Relaxed crystal structures

Zn2V3O8 (P31c), relaxed in r2SCAN+U:
{"group": "P31c", "cell": {"a": 5.813, "c": 9.387}, "sites": [["Zn", "2b", "1/3", "2/3", 0], ["Zn", "2b", "1/3", "2/3", 0.4007], ["V", "6c", 0.1545, 0.3224, 0.6817], ["O", "2a", 0, 0, 0.0698], ["O", "2b", "1/3", "2/3", 0.7908], ["O", "6c", 0.034, 0.5277, 0.5627], ["O", "6c", 0.147, 0.3243, 0.2822]]}
